Relaxed structures: amorphous Ge41As28Te31

A learned potential made each cell by melting and quenching, and DFT then relaxed it at 0 K.

A cell of the glass, with its volume free (28 As, 41 Ge and 31 Te atoms), relaxed in r2SCAN+rVV10:
100
Lattice="14.0232 0 0 0 14.0232 0 0 0 14.0232" pbc="T T T"
As 7.959 4.68 0.191
Ge 10.54 13.029 0.191
Te 2.643 13.899 0.222
As 8.072 2.18 0.551
Ge 4.122 10.589 0.737
Ge 12.28 4.552 0.767
Te 0.959 7.311 0.769
Te 5.641 8.227 0.814
As 10.444 1.385 0.982
Ge 9.175 11.218 1.335
Te 0.684 4.202 1.61
Te 3.985 2.894 1.665
Te 9.481 7.613 1.746
As 5.725 12.901 1.732
Ge 0.016 13.544 1.939
Ge 5.554 5.736 2.178
Te 1.743 10.294 2.152
Ge 5.726 1.188 2.607
Ge 13.784 1.937 2.573
As 10.714 4.379 2.646
Ge 10.518 9.848 2.947
Ge 7.803 12.503 3.009
As 7.722 2.431 3.13
As 11.363 2.083 3.218
As 12.597 8.487 3.279
Te 3.465 6.682 3.486
Ge 1.75 12.612 3.506
Te 12.095 12.628 3.507
As 8.84 0.464 4.087
Te 7.733 5.842 4.235
As 12.508 4.927 4.359
Ge 0.355 9.701 4.498
As 5.035 10.079 4.5
Te 1.052 1.77 4.889
Ge 3.778 12.198 4.931
Te 4.782 0.672 5.042
Ge 7.209 11.145 5.031
Ge 11.679 7.105 5.125
Ge 9.286 9.851 5.104
As 3.438 4.861 5.379
As 0.148 12.026 5.366
Ge 9.281 7.492 5.555
Ge 1.073 5.693 5.678
Ge 7.275 0.437 5.971
As 11.351 3.613 6.118
Te 1.652 8.386 6.336
Ge 6.94 5.527 6.735
Ge 13.375 2.333 6.771
Ge 4.678 6.483 6.764
Ge 4.396 9.069 6.8
As 10.858 10.656 6.822
Te 7.548 2.868 7.134
Te 2.446 12.149 7.112
As 7.062 12.341 7.208
As 12.619 7.363 7.421
As 13.122 0.136 7.995
Te 10.486 0.494 8.021
As 8.821 7.042 7.956
Te 3.424 2.292 8.066
As 11.886 5.096 8.147
Te 0.464 4.404 8.184
Te 7.083 9.013 8.203
Ge 9.36 12.093 8.167
As 10.791 8.723 8.384
Ge 5.819 2.741 9.125
Te 4.201 6.07 9.413
Te 13.167 11.038 9.769
Te 3.283 9.793 9.926
As 6.602 4.889 10.136
Te 6.764 0.557 10.183
As 13.838 1.083 10.217
Ge 2.316 1.27 10.253
Te 9.587 3.752 10.386
Ge 5.462 8.326 10.516
Ge 9.304 11.289 10.613
As 3.718 13.266 10.601
As 1.004 7.282 10.912
Ge 11.211 9.5 10.968
Te 13.045 5.59 11.266
Ge 13.763 12.932 11.447
Te 8.501 7.522 11.512
Te 10.254 13.64 11.583
Te 6.823 11.119 11.746
Ge 8.519 1.788 11.84
Te 2.279 3.31 12.01
As 2.053 12.407 12.178
Ge 9.625 5.391 12.5
Ge 2.812 10.082 12.538
Ge 4.85 0.335 12.563
Ge 6.048 4.772 12.605
Ge 4.757 6.939 12.651
Ge 0.612 8.915 12.742
Ge 2.351 6.176 12.781
Ge 4.606 2.789 13.077
Te 12.077 2.399 13.269
As 11.72 6.475 13.378
As 6.88 13.282 13.607
Te 12.366 10.122 13.717
Ge 12.962 12.663 13.841
Ge 8.221 9.161 13.868

A cell of the glass, with its volume free (28 As, 41 Ge and 31 Te atoms), relaxed in r2SCAN+rVV10:
100
Lattice="14.0863 0 0 0 14.0863 0 0 0 14.0863" pbc="T T T"
Te 10.081 5.465 0.068
As 6.542 2.036 0.166
As 7.036 10.985 0.174
As 9.163 12.274 0.702
Te 0.742 11.02 0.763
Te 5.046 5.502 0.935
Te 0.909 2.812 1.02
Ge 7.376 4.257 1.197
Ge 2.031 0.256 1.608
As 13.331 5.553 1.68
Te 10.783 1.968 1.789
Ge 11.781 8.994 1.843
Ge 11.814 13.538 1.849
As 1.209 7.063 2.078
As 11.123 6.611 2.3
Ge 5.85 1.692 2.449
Ge 9.902 10.59 2.374
Ge 0.093 9.209 2.545
Te 6.246 13.199 2.514
Te 4.728 9.729 2.783
As 3.493 1.844 3.214
Ge 2.886 11.784 3.259
Te 7.245 6.723 3.404
Ge 8.488 8.967 3.702
Te 13.818 13.922 3.845
Ge 12.84 2.473 3.931
Te 2.859 4.261 3.953
Te 7.382 3.072 4.094
Ge 9.067 0.39 4.23
Ge 3.361 8.003 4.484
Ge 6.531 10.111 4.711
Te 10.208 11.822 4.738
As 10.38 5.984 4.76
Te 1.311 9.947 4.821
Ge 6.268 12.496 5.061
As 10.429 8.462 5.182
Te 12.961 6.063 5.429
Ge 4.012 1.043 5.485
As 3.865 12.689 5.452
Ge 0.882 3.37 5.709
Te 10.862 1.785 5.801
Ge 12.197 13.373 6.011
Ge 6.352 1.666 6.083
Ge 6.88 6.663 6.268
As 7.785 13.833 6.403
Te 5.157 8.797 6.526
As 2.222 1.578 7.018
As 8.865 9.048 7.007
Te 4.873 5.158 7.113
As 9.885 5.153 7.539
Te 12.781 10.22 7.454
Ge 3.088 11.341 7.526
Te 1.264 4.953 7.924
Ge 6.268 3.167 7.975
Te 0.934 13.151 7.978
Ge 13.165 3.015 8.157
Ge 13.218 6.532 8.157
As 8.632 7.078 8.474
Ge 10.506 9.831 8.643
Te 5.168 12.522 8.726
Ge 8.393 3.795 8.955
As 9.653 12.062 9.123
As 11.715 4.846 9.191
As 2.953 2.309 9.299
Te 9.907 1.726 9.378
Te 2.166 8.871 9.498
As 13.596 11.423 9.639
As 11.813 13.228 9.595
As 5.341 1.893 9.837
As 6.228 8.625 10.076
Ge 1.743 0.313 10.216
As 10.347 7.914 10.231
Ge 13.673 8.142 10.234
Te 13.757 2.001 10.598
Te 3.628 5.885 10.562
Ge 5.38 10.851 10.712
Te 7.701 4.984 11.219
Ge 8.363 8.99 11.205
Ge 5.279 3.904 11.3
As 13.707 5.719 11.338
Ge 8.813 11.361 11.299
Ge 3.018 10.579 11.363
Ge 11.325 13.578 12.002
Ge 1.613 12.628 12.117
Te 9.736 1.601 12.193
Ge 5.562 7.257 12.156
As 6.749 12.314 12.193
Ge 1.816 5.335 12.459
Ge 2.239 2.76 12.781
As 0.208 9.341 12.901
As 10.585 11.476 12.948
Te 3.836 9.066 13.435
Ge 12.558 6.289 13.468
As 11.982 8.69 13.477
Te 3.57 13.883 13.461
Te 13.285 0.102 13.622
Ge 4.556 3.342 13.599
Ge 12.465 2.684 13.738
Ge 1.698 7.502 13.758
Te 8.034 8.551 13.772

A cell of the glass, with its volume free (28 As, 41 Ge and 31 Te atoms), relaxed in r2SCAN+rVV10:
100
Lattice="14.0517 0 0 0 14.0517 0 0 0 14.0517" pbc="T T T"
As 4.424 0.514 0.093
Ge 8.735 5.007 0.14
Ge 7.749 12.556 0.235
Ge 1.476 8.537 0.328
As 0.684 12.676 0.79
As 9.972 13.398 0.754
Ge 9.094 2.713 0.927
Te 8.122 9.982 0.927
Ge 13.125 4.691 0.988
Ge 6.58 5.826 1.09
As 10.75 5.91 1.196
Ge 13.329 8.694 1.357
Te 4.475 10.965 1.39
Ge 5.254 3.724 1.508
As 12.889 11.133 1.486
As 12.94 2.279 1.786
Ge 5.962 13.465 1.788
As 2.727 3.602 1.925
Te 3.228 7.709 2.225
Te 7.112 2.05 2.542
Ge 10.702 2.449 2.77
Te 7.006 7.278 3.191
Ge 9.509 6.273 3.336
Ge 2.214 5.499 3.432
As 2.189 11.652 3.529
As 13.799 5.356 3.649
Ge 13.247 7.769 3.641
As 10.01 0.232 3.73
As 12.055 11.426 3.863
Te 2.097 2.128 3.984
Ge 2.701 9.337 4.234
As 12.395 13.805 4.276
As 4.991 0.162 4.472
Te 10.778 8.267 4.453
Te 7.982 11.18 4.529
Te 10.33 4.164 4.742
Te 5.529 4.236 4.961
As 0.187 11.085 4.983
As 0.586 8.718 5.438
As 4.853 9.276 5.408
Ge 3.357 12.68 5.465
Ge 3.315 5.405 5.681
Ge 6.859 13.249 5.719
Ge 4.174 2.11 5.901
Te 12.507 2.481 6.041
Ge 13.81 4.675 6.092
Te 8.944 0.77 6.181
As 1.629 0.032 6.597
Te 8.376 6.869 6.724
Ge 4.055 7.446 6.848
Ge 12.115 13.545 6.829
As 1.913 3.749 6.956
As 8.114 10.519 7.117
As 4.243 10.978 7.087
As 0.151 12.123 7.207
As 12.73 6.563 7.257
Ge 7.814 3.186 7.46
Ge 10.208 11.908 7.462
Te 11.68 9.586 7.751
As 6.332 12.119 7.839
Ge 6.144 7.002 8.14
Ge 10.417 6.106 8.41
Te 2.199 8.434 8.545
Te 3.199 13.738 8.716
Te 10.111 3.538 8.816
Te 5.774 4.654 9.084
As 0.175 6.745 9.224
Te 7.238 1.195 9.32
Te 13.216 1.227 9.271
As 1.629 4.731 9.271
Te 5.937 8.97 9.771
Te 10.48 12.733 10.032
Ge 4.777 1.255 10.184
Ge 11.264 10.251 10.188
Ge 3.742 5.362 10.601
Te 0.496 13.242 10.644
Ge 0.422 3.055 10.718
Ge 10.303 6.943 10.794
As 9.191 9.178 10.986
Ge 3.589 7.903 11.112
Te 13.473 9.577 11.501
Te 8.806 4.854 11.622
Te 3.207 11.295 11.559
Ge 4.045 3.133 11.738
Te 7.238 12.407 11.701
Ge 12.692 6.941 11.796
Ge 4.844 13.437 11.964
Te 12.436 3.906 12.166
Te 1.872 2.128 12.68
Ge 13.228 13.289 12.888
Te 1.645 6.428 12.96
Te 5.859 7.128 13.002
As 9.803 1.18 13.164
Ge 10.066 9.596 13.243
Ge 5.933 9.89 13.203
As 5.743 2.502 13.415
Ge 12.231 1.564 13.543
Ge 11.344 11.757 13.598
Ge 11.611 7.77 13.906
Ge 2.281 10.918 13.975

A cell of the glass, with its volume free (28 As, 41 Ge and 31 Te atoms), relaxed in r2SCAN+rVV10:
100
Lattice="14.1764 0 0 0 14.1764 0 0 0 14.1764" pbc="T T T"
Te 11.518 9.825 0.439
Te 11.355 2.064 0.475
As 12.795 5.766 0.46
Ge 1.045 6.422 0.687
Ge 6.912 3.674 0.922
Ge 8.346 13.67 1.086
Te 4.962 7.054 1.243
As 1.65 8.814 1.234
As 9.172 4.631 1.254
Ge 0.272 12.663 1.301
Ge 9.003 7.035 1.632
Ge 11.457 7.508 1.618
Ge 13.793 10.262 1.618
As 2.187 4.456 1.834
Te 2.761 12.846 2.017
Ge 10.611 0.035 2.135
As 0.323 2.852 2.165
Ge 7.263 11.807 2.431
As 12.613 4.382 2.495
Te 5.82 3.273 3.214
Ge 4.901 5.714 3.49
Te 13.509 13.703 3.533
Te 5.835 13.795 3.457
Ge 2.231 8.811 3.65
Te 9.303 1.839 3.775
As 8.336 8.129 3.792
Te 4.721 9.64 3.757
Ge 12.353 7.823 3.925
As 12.942 10.243 3.945
Ge 13.77 5.779 4.139
Te 9.256 11.749 4.301
Ge 1.61 12.651 4.395
Te 2.217 6.217 4.575
As 6.728 6.63 4.908
Te 2.772 2.241 5.04
As 0.928 10.298 5.124
Ge 10.269 7.461 5.24
Ge 9.254 14.009 5.51
Ge 11.198 2.694 5.777
As 13.409 4.157 6.037
As 10.075 5.089 5.99
Ge 4.949 10.987 6.008
As 5.355 13.398 5.98
Ge 2.967 13.991 6.047
Te 11.791 13.783 6.314
Ge 7.64 4.879 6.424
As 6.375 2.71 6.631
As 0.744 2.313 6.694
Ge 5.613 7.824 6.871
Te 7.144 10.019 6.945
Te 0.034 7.833 7.249
Ge 8.218 1.21 7.348
As 12.292 9.608 7.46
As 10.227 8.239 7.623
Te 2.923 10.349 7.596
Te 3.276 5.615 7.944
Ge 13.123 5.59 8.04
As 10.103 2.568 8.147
As 10.668 5.86 8.323
Ge 2.412 13.972 8.523
Ge 1.907 3.447 8.564
Te 7.246 6.373 8.573
Ge 11.19 0.455 8.681
As 0.132 12.429 8.945
Ge 5.552 2.819 9.01
As 7.412 13.974 9.174
Te 4.078 11.988 9.563
As 9.643 12.975 9.628
As 3.368 1.825 9.714
Te 13.565 0.645 9.793
As 5.101 5.14 9.79
Te 12.411 10.576 9.895
Te 14.04 4.228 10.1
As 7.255 1.839 10.57
Te 7.363 9.702 10.57
Ge 1.657 11.71 10.845
Te 0.483 7.801 11.119
Te 10.949 6.639 11.691
Te 3.818 8.377 11.814
Ge 10.044 13.942 11.85
Ge 9.754 9.147 11.939
As 6.558 12.789 12.006
Ge 3.585 4.358 12.073
Te 7.31 6.118 12.237
Te 2.182 13.81 12.31
As 5.806 0.966 12.399
Ge 2.116 6.365 12.581
Ge 1.602 9.79 12.563
Te 12.218 12.712 12.679
Ge 9.514 2.108 12.775
Ge 6.121 9.396 12.846
Ge 9.516 4.737 12.906
As 8.705 12.401 13.174
Ge 14.099 0.085 13.611
Ge 5.387 5.078 13.735
Ge 8.162 8.2 13.73
Ge 14.135 2.641 13.82
Te 5.103 11.592 13.856
Ge 7.479 1.492 14.11
Te 2.843 2.702 14.061

A cell of the glass, with its volume free (28 As, 41 Ge and 31 Te atoms), relaxed in r2SCAN+rVV10:
100
Lattice="14.1828 0 0 0 14.1828 0 0 0 14.1828" pbc="T T T"
Ge 11.062 11.909 0.035
Ge 4.306 1.823 0.069
Ge 7.735 3.144 0.099
Ge 5.686 5.529 0.161
Te 11.961 5.085 0.559
Ge 2.742 8.281 1.142
As 4.712 12.366 1.05
As 2.53 0.446 1.188
As 0.95 2.42 1.242
Ge 6.801 11.089 1.158
As 5.623 3.38 1.431
As 9.129 8.424 1.476
Te 13.318 12.585 1.529
Te 9.439 1.54 1.55
As 5.002 7.267 1.8
Te 13.548 8.617 1.858
Ge 10.203 10.633 2.077
Ge 11.511 3.164 2.283
Ge 6.794 8.899 2.295
Te 3.104 10.799 2.546
As 13.295 1.473 2.618
Ge 12.134 6.616 2.742
Te 8.347 12.242 2.994
Ge 12.462 10.659 3.164
As 2.411 3.115 3.326
Te 9.728 7.097 3.617
Te 5.667 0.272 3.886
As 2.112 5.421 4.136
Ge 4.448 6.25 4.059
As 1.255 13.523 4.188
As 10.813 4.021 4.487
As 13.052 5.102 4.465
Ge 0.657 1.764 4.587
As 6.048 9.675 4.577
Ge 4.649 2.579 4.674
As 2.05 8.777 4.692
Te 6.386 4.778 4.911
Ge 13.668 11.855 4.989
Ge 4.781 12.22 4.967
Ge 11.356 1.634 5.213
As 4.302 8.206 5.567
Ge 1.445 10.776 5.976
As 2.651 12.89 6.142
Te 11.569 8.708 6.186
As 7.785 8.877 6.191
Te 9.129 1.43 6.627
Ge 1.72 4.53 6.593
Ge 12.922 6.44 6.617
Te 3.197 2.298 6.87
Te 13.391 2.32 6.868
Ge 1.031 7.667 6.851
Te 12.08 12.496 7.02
As 9.411 5.664 7.232
As 8.184 11.098 7.256
Ge 5.858 11.942 7.278
Ge 0.259 13.962 7.486
As 6.45 7.578 7.84
Te 3.033 6.401 8.113
Ge 8.595 3.513 8.162
Te 6.558 0.075 8.252
As 11.556 5.051 8.309
Ge 12.368 10.087 8.331
Te 0.867 9.921 8.4
Te 5.984 4 8.731
As 8.527 7.065 9.042
As 4.364 10.93 9.037
As 4.372 0.273 9.639
Ge 6.083 9.316 9.585
As 8.339 10.42 9.602
Te 10.829 0.063 9.687
As 12.476 6.909 9.762
Te 0.863 13.799 10.087
Ge 11.067 10.413 10.622
Ge 5.51 2.189 10.658
Te 9.42 3.818 10.72
Ge 7.283 5.539 10.692
Ge 2.117 6.088 10.749
Ge 5.026 12.449 10.95
Ge 7.516 12.297 11.018
Te 13.687 4.982 11.108
Ge 12.788 13.66 11.345
Ge 8.991 0.038 11.56
Te 1.28 8.59 11.573
Te 11.02 7.928 11.673
Ge 7.62 2.033 11.989
Te 3.404 2.966 12.013
Ge 4.383 5.645 12.137
Te 5.612 8.465 12.089
As 12.731 11.406 12.365
Ge 3.724 11.842 13.002
Te 12.542 1.419 13.074
Ge 3.314 9.371 13.106
Ge 14.067 6.765 13.232
Te 8.349 10.879 13.165
As 1.832 13.431 13.236
Te 6.216 0.164 13.638
Ge 10.39 0.066 13.691
Ge 0.707 11.261 13.968
Te 2.208 5.627 14.147
Te 8.325 5.702 14.162

A cell of the glass, with its volume free (28 As, 41 Ge and 31 Te atoms), relaxed in r2SCAN+rVV10:
100
Lattice="14.046 0 0 0 14.046 0 0 0 14.046" pbc="T T T"
Ge 12.037 13.009 0
Te 13.304 2.817 0.119
As 5.41 6.747 0.144
As 8.607 8.801 0.196
As 0.596 7.305 0.537
Ge 4.847 9.119 0.527
Ge 10.893 7.928 0.592
Ge 5.998 1.78 0.733
As 9.755 1.891 0.735
Ge 2.334 9.072 0.831
As 7.782 6.542 0.856
Te 5.912 13.259 1.329
As 13.001 9.086 1.379
Te 3.718 2.722 1.747
Ge 12.079 0.908 1.766
Ge 8.419 12.48 1.778
Ge 7.834 3.076 2.004
Te 11.262 5.693 1.999
As 4.128 6.334 2.199
Ge 8.083 10.089 2.266
As 5.586 10.003 2.725
Ge 5.688 4.482 3.026
Te 11.704 11.341 2.984
Ge 3.003 11.951 3.066
Te 0.895 14.019 3.097
Ge 0.473 3.884 3.296
Te 1.93 9.516 3.389
Ge 9.8 13.885 3.416
Te 7.594 6.791 3.474
Ge 12.532 7.546 3.712
As 10.083 9.467 3.708
As 7.743 1.309 3.785
As 5.176 7.849 3.829
Ge 3.4 0.944 3.906
Te 12.064 3.097 4.469
Ge 10.294 5.225 4.534
Te 0.746 6.254 4.616
Te 2.272 3.022 5.292
Ge 13.361 14.007 5.295
Te 3.362 12.339 5.732
As 8.886 1.99 5.841
Te 5.651 4.569 5.798
As 11.27 7.024 5.867
Ge 9.448 10.369 5.92
Ge 8.318 4.352 5.964
As 9.361 12.864 5.974
Te 7.098 9.277 6.32
Te 13.668 9.992 6.297
Ge 0.816 12.333 6.339
As 6.93 12.868 6.468
As 6.664 1.312 6.696
Ge 13.229 5.808 6.746
Ge 0.395 1.824 6.767
Te 3.377 8.476 7.026
As 12.559 3.436 7.165
Te 9.377 5.416 8.091
Te 10.532 9.518 8.217
Ge 1.032 9.019 8.29
As 3.891 1.233 8.433
As 2.523 4.829 8.401
As 6.471 6.416 8.547
Ge 9.855 13.217 8.548
Te 4.422 10.759 8.6
As 13.637 7.097 8.797
Ge 7.954 9.769 8.774
Ge 3.976 6.689 8.907
Ge 7.533 12.308 8.865
Te 0.644 12.77 8.93
Ge 1.485 1.25 9.004
Ge 7.501 1.676 9.027
As 9.962 1.657 9.019
As 6.506 4.088 9.648
Ge 4.085 3.4 9.655
Ge 11.497 11.862 9.967
As 4.419 13.461 9.989
Te 12.989 3.746 10.211
Ge 0.915 5.596 10.286
As 7.21 7.972 10.371
Ge 1.856 10.482 10.364
As 6.753 13.959 10.648
Ge 5.201 9.345 10.755
Ge 10.508 4.748 11.018
Te 13.277 9.836 11.096
Te 3.154 7.782 11.24
Ge 10.39 1.344 11.463
Ge 1.266 1.785 11.623
Te 9.512 10.984 11.633
Te 12.572 13.939 11.601
Te 3.291 3.75 12.133
Te 7.3 4.22 12.088
Te 11.298 7.119 12.148
Ge 14.039 7.345 12.17
Te 3.246 -0.001 12.283
Ge 5.432 1.95 12.322
Te 5.584 10.943 12.776
As 8.584 0.638 12.962
As 10.983 3.205 13.058
Ge 13.225 10.816 13.613
Ge 9.622 12.604 13.664
Te 1.719 11.368 13.779
